Relaxed surfaces of TiNb4S4 (C2/m)

Miller indices refer to the conventional cell with roughly a = 13.6 Å, b = 3.3 Å, c = 13.5 Å, beta = 89.8°. A slab's termination, or an adsorbate's site, needn't be the most stable one. Unless it was free, the lattice is the bulk crystal's, which may come from another functional.

A (001) slab (8 Nb, 8 S and 2 Ti atoms), relaxed in RPBE:
18
Lattice="3.3723 0 0 -1.6861 6.8583 0 0 0 26.1834" pbc="T T F"
S 0 4.754 7.37
Ti 1.686 2.934 7.602
S -0.001 1.156 8.167
Nb 1.686 5.683 9.141
Nb -0.001 3.429 9.642
Nb 1.685 1.175 10.152
S 0 5.702 11.08
S -0.001 1.946 11.948
Nb 1.685 3.896 11.91
S 1.687 4.827 14.235
Nb 0.001 2.878 14.274
S 1.686 1.072 15.104
Nb 0.001 5.598 16.032
Nb 1.687 3.344 16.542
Nb 0.001 1.09 17.042
S 1.687 5.618 18.017
Ti 0.001 3.839 18.581
S 1.686 2.019 18.814

A (001) slab with H added as an adsorbate (1 H, 16 Nb, 16 S and 4 Ti atoms), relaxed in RPBE with the first 18 atoms held:
37
Lattice="6.7445 0 0 -1.6861 6.8583 0 0 0 26.1834" pbc="T T F"
S 0 4.754 6.12
S 3.372 4.754 6.12
Ti 1.686 2.934 6.352
Ti 5.058 2.934 6.352
S -0.001 1.156 6.917
S 3.371 1.156 6.917
Nb 1.686 5.683 7.891
Nb 5.058 5.683 7.891
Nb -0.001 3.429 8.392
Nb 3.371 3.429 8.392
Nb 1.685 1.175 8.902
Nb 5.058 1.175 8.902
S 0 5.702 9.83
S 3.372 5.702 9.83
S -0.001 1.946 10.698
S 3.371 1.946 10.698
Nb 1.685 3.896 10.66
Nb 5.058 3.896 10.66
Nb -0.045 2.88 13.044
Nb 3.416 2.877 13.042
S 1.684 4.809 13.005
S 5.059 4.842 12.97
S 5.067 1.05 13.783
S 1.679 1.078 13.875
Nb -0.03 5.599 14.8
Nb 3.4 5.604 14.782
Nb 1.682 3.33 15.303
Nb 5.062 3.379 15.299
Nb -0.07 1.099 15.785
Nb 3.443 1.126 15.766
S 1.698 5.681 16.666
S 5.047 5.568 16.826
S 1.685 1.814 17.467
Ti 0.217 3.86 17.479
Ti 3.153 3.851 17.484
S 5.06 2.152 17.597
H 1.685 4.109 18.766

A (001) slab with H added as an adsorbate (1 H, 16 Nb, 16 S and 4 Ti atoms), relaxed in RPBE with the first 18 atoms held:
37
Lattice="6.7445 0 0 -1.6861 6.8583 0 0 0 26.1834" pbc="T T F"
S 0 4.754 6.12
S 3.372 4.754 6.12
Ti 1.686 2.934 6.352
Ti 5.058 2.934 6.352
S -0.001 1.156 6.917
S 3.371 1.156 6.917
Nb 1.686 5.683 7.891
Nb 5.058 5.683 7.891
Nb -0.001 3.429 8.392
Nb 3.371 3.429 8.392
Nb 1.685 1.175 8.902
Nb 5.058 1.175 8.902
S 0 5.702 9.83
S 3.372 5.702 9.83
S -0.001 1.946 10.698
S 3.371 1.946 10.698
Nb 1.685 3.896 10.66
Nb 5.058 3.896 10.66
Nb -0.004 2.878 13.037
Nb 3.374 2.879 13.036
S 1.682 4.823 12.99
S 5.061 4.826 12.984
S 1.689 1.063 13.843
S 5.057 1.067 13.845
Nb -0.006 5.589 14.8
Nb 3.38 5.59 14.792
Nb 1.688 3.341 15.285
Nb 5.055 3.339 15.288
Nb 0.002 1.071 15.775
Nb 3.368 1.08 15.792
S 1.692 5.591 16.763
S 5.048 5.588 16.773
Ti 3.368 3.825 17.346
S 1.683 1.995 17.529
S 5.061 2.001 17.539
Ti 0.008 3.845 17.503
H 0.013 4.508 19.137
